Relaxed crystal structures

Lu2Ge2O7 (C2/m), relaxed in r2SCANh:
{"group": "C2/m", "cell": {"a": 6.85, "b": 8.984, "c": 4.942, "beta": 102.36}, "sites": [["Lu", "4g", 0, 0.3073, 0], ["Ge", "4i", 0.2307, 0, 0.4083], ["O", "2c", 0, 0, 0.5], ["O", "4i", 0.4018, 0, 0.7246], ["O", "8j", 0.2396, 0.16, 0.2111]]}

Lu2GeO5 (Pnnm), relaxed in r2SCANh:
{"group": "Pnnm", "cell": {"a": 8.827, "b": 8.891, "c": 6.546}, "sites": [["Lu", "4e", 0, 0, 0.2402], ["Lu", "4g", 0.3509, 0.1383, 0.5], ["Ge", "4g", 0.2324, 0.2557, 0], ["O", "4g", 0.4203, 0.3624, 0.5], ["O", "4g", 0.3972, 0.3691, 0], ["O", "4g", 0.0943, 0.395, 0], ["O", "8h", 0.2181, 0.144, 0.2216]]}

Lu2Ge3O9 (P213), relaxed in r2SCANh:
{"group": "P2_13", "cell": {"a": 9.467}, "sites": [["Lu", "4a", 0.1229, 0.1229, 0.1229], ["Lu", "4a", 0.6721, 0.6721, 0.6721], ["Ge", "12b", 0.2943, 0.1776, 0.437], ["O", "12b", 0.1891, 0.0623, 0.3375], ["O", "12b", 0.3327, 0.1077, 0.6012], ["O", "12b", 0.2078, 0.3406, 0.4506]]}

Lu2Ge2O7 (Fdd2), relaxed in r2SCANh:
{"group": "Fdd2", "cell": {"a": 21.774, "b": 7.658, "c": 7.034}, "sites": [["Lu", "16b", 0.1764, 0.3472, 0.75], ["Ge", "16b", 0.1898, 0.3903, 0.2504], ["O", "16b", 0.2265, 0.5918, 0.2783], ["O", "16b", 0.1481, 0.4045, 0.0392], ["O", "16b", 0.1519, 0.3089, 0.4501], ["O", "8a", 0.25, 0.25, 0.1896]]}

Ba2GeO4 (Pnma), relaxed in r2SCANh:
{"group": "Pnma", "cell": {"a": 7.584, "b": 5.924, "c": 10.505}, "sites": [["Ba", "4c", 0.1553, 0.25, 0.0764], ["Ba", "4c", 0.9945, 0.25, 0.6973], ["Ge", "4c", 0.2211, 0.25, 0.422], ["O", "4c", -0.0086, 0.25, 0.4213], ["O", "4c", 0.3121, 0.25, 0.5772], ["O", "8d", 0.3063, 0.0073, 0.3496]]}

HfGeO4 (Cmcm), relaxed in r2SCANh:
{"group": "Cmcm", "cell": {"a": 5.622, "b": 8.267, "c": 6.657}, "sites": [["Hf", "4a", 0, 0, 0], ["Ge", "4c", 0, 0.3544, 0.25], ["O", "8g", 0.2609, 0.4774, 0.25], ["O", "8f", 0, 0.2408, 0.0354]]}

Cs2Ge4O9 (P63/m), relaxed in r2SCANh:
{"group": "P6_3/m", "cell": {"a": 7.124, "c": 10.14}, "sites": [["Cs", "4f", "1/3", "2/3", 0.0572], ["Ge", "2b", 0, 0, 0], ["Ge", "6h", 0.3634, 0.2215, 0.25], ["O", "6h", 0.4987, 0.0711, 0.25], ["O", "12i", 0.2325, 0.203, 0.1042]]}
